Relaxed crystal structures

CuIn3P2Te2 (P-4m2), relaxed in r2SCAN:
{"group": "P-4m2", "cell": {"a": 4.282, "c": 12.172}, "sites": [["Cu", "1a", 0, 0, 0], ["In", "1d", 0, 0, 0.5], ["In", "2f", 0.5, 0.5, 0.2641], ["P", "2g", 0, 0.5, 0.3818], ["Te", "2g", 0, 0.5, 0.8843]]}

CuIn3P2Te2 (Fmm2), relaxed in r2SCAN:
{"group": "Fmm2", "cell": {"a": 8.507, "b": 8.507, "c": 12.319}, "sites": [["In", "8b", 0.25, 0.25, 0], ["Cu", "4a", 0, 0, 0.2041], ["In", "4a", 0, 0, 0.7096], ["Te", "8c", 0, 0.2318, 0.3474], ["P", "8d", 0.233, 0, 0.1137]]}
